Relaxed crystal structures

CaCu3O4 (Pm-3n), relaxed in r2SCAN+U+rVV10:
{"group": "Pm-3n", "cell": {"a": 5.537}, "sites": [["Ca", "2a", 0, 0, 0], ["Cu", "6c", 0.25, 0, 0.5], ["O", "8e", 0.25, 0.25, 0.25]]}

NaCuO2 (C2/m), relaxed in r2SCAN+U+rVV10:
{"group": "C2/m", "cell": {"a": 6.251, "b": 2.732, "c": 6.022, "beta": 120.6}, "sites": [["Cu", "2a", 0, 0, 0], ["Na", "2d", 0, 0.5, 0.5], ["O", "4i", 0.3333, 0, 0.7744]]}

NaCuO2 (C2/m), relaxed in PBEsol:
{"group": "C2/m", "cell": {"a": 6.488, "b": 2.736, "c": 6.213, "beta": 123.07}, "sites": [["Cu", "2a", 0, 0, 0], ["Na", "2d", 0, 0.5, 0.5], ["O", "4i", 0.3457, 0, 0.7712]]}

CuGeO3 (Pmma), relaxed in r2SCAN+U+rVV10:
{"group": "Pmma", "cell": {"a": 8.215, "b": 2.947, "c": 4.806}, "sites": [["Cu", "2c", 0, 0, 0.5], ["Ge", "2f", 0.25, 0.5, 0.063], ["O", "2e", 0.25, 0, 0.8552], ["O", "4j", 0.0779, 0.5, 0.2753]]}

GeO2 (P3121), relaxed in r2SCAN+U+rVV10:
{"group": "P3_121", "cell": {"a": 4.924, "c": 5.649}, "sites": [["Ge", "3a", 0.4471, 0, "1/3"], ["O", "6c", 0.3921, 0.3086, 0.2465]]}

CuSiO3 (Pmma), relaxed in r2SCAN+U+rVV10:
{"group": "Pmma", "cell": {"a": 8.57, "b": 2.833, "c": 4.594}, "sites": [["Cu", "2c", 0, 0, 0.5], ["Si", "2f", 0.25, 0.5, 0.0841], ["O", "2e", 0.25, 0, 0.8936], ["O", "4j", 0.0939, 0.5, 0.2807]]}

LiCuO2 (C2/m), relaxed in r2SCAN+U+rVV10:
{"group": "C2/m", "cell": {"a": 5.636, "b": 2.696, "c": 5.579, "beta": 120.89}, "sites": [["Cu", "2a", 0, 0, 0], ["Li", "2d", 0, 0.5, 0.5], ["O", "4i", 0.32, 0, 0.7487]]}

NaCuO2 (Pmmn), relaxed in r2SCAN+U+rVV10:
{"group": "Pmmn", "origin": 2, "cell": {"a": 2.756, "b": 5.129, "c": 6.079}, "sites": [["Na", "2a", 0.25, 0.25, 0.1362], ["Cu", "2a", 0.25, 0.25, 0.6305], ["O", "2b", 0.25, 0.75, 0.1658], ["O", "2b", 0.25, 0.75, 0.57]]}

NaCuO2 (C2/m), relaxed in r2SCAN+U+rVV10:
{"group": "C2/m", "cell": {"a": 15.897, "b": 2.749, "c": 6.093, "beta": 102.8}, "sites": [["Cu", "2a", 0, 0, 0], ["Cu", "4i", 0.668, 0, 0.8216], ["Na", "2c", 0, 0, 0.5], ["Na", "4i", 0.6678, 0, 0.3164], ["O", "4i", 0.4839, 0, 0.792], ["O", "4i", 0.1653, 0, 0.0185], ["O", "4i", 0.1683, 0, 0.62]]}

NaCuO2 (C2/m), relaxed in HSE06:
{"group": "C2/m", "cell": {"a": 16.85, "b": 2.73, "c": 6.106, "beta": 102.63}, "sites": [["Cu", "2a", 0, 0, 0], ["Cu", "4i", 0.6691, 0, 0.8212], ["Na", "2c", 0, 0, 0.5], ["Na", "4i", 0.6646, 0, 0.3141], ["O", "4i", 0.4824, 0, 0.7951], ["O", "4i", 0.1666, 0, 0.0157], ["O", "4i", 0.1685, 0, 0.6222]]}

AgCuO2 (C2/m), relaxed in r2SCAN+U+rVV10:
{"group": "C2/m", "cell": {"a": 6, "b": 2.79, "c": 5.829, "beta": 108.89}, "sites": [["Cu", "2a", 0, 0, 0], ["Ag", "2d", 0, 0.5, 0.5], ["O", "4i", 0.6456, 0, 0.2061]]}

NaCuO2 (Cmcm), relaxed in r2SCAN+U+rVV10:
{"group": "Cmcm", "cell": {"a": 3.489, "b": 10.809, "c": 5.322}, "sites": [["Na", "4c", 0, 0.2873, 0.25], ["Cu", "4c", 0, 0.0032, 0.25], ["O", "8f", 0, 0.1145, -0.0062]]}

NaCuO2 (P21/c), relaxed in r2SCAN+U+rVV10:
{"group": "P2_1/c", "cell": {"a": 5.295, "b": 6.424, "c": 5.176, "beta": 102.09}, "sites": [["Na", "4e", 0.2234, 0.1258, 0.5022], ["Cu", "4e", 0.294, 0.6332, 0.5102], ["O", "4e", 0.104, 0.6851, 0.767], ["O", "4e", 0.482, 0.0761, 0.2059]]}
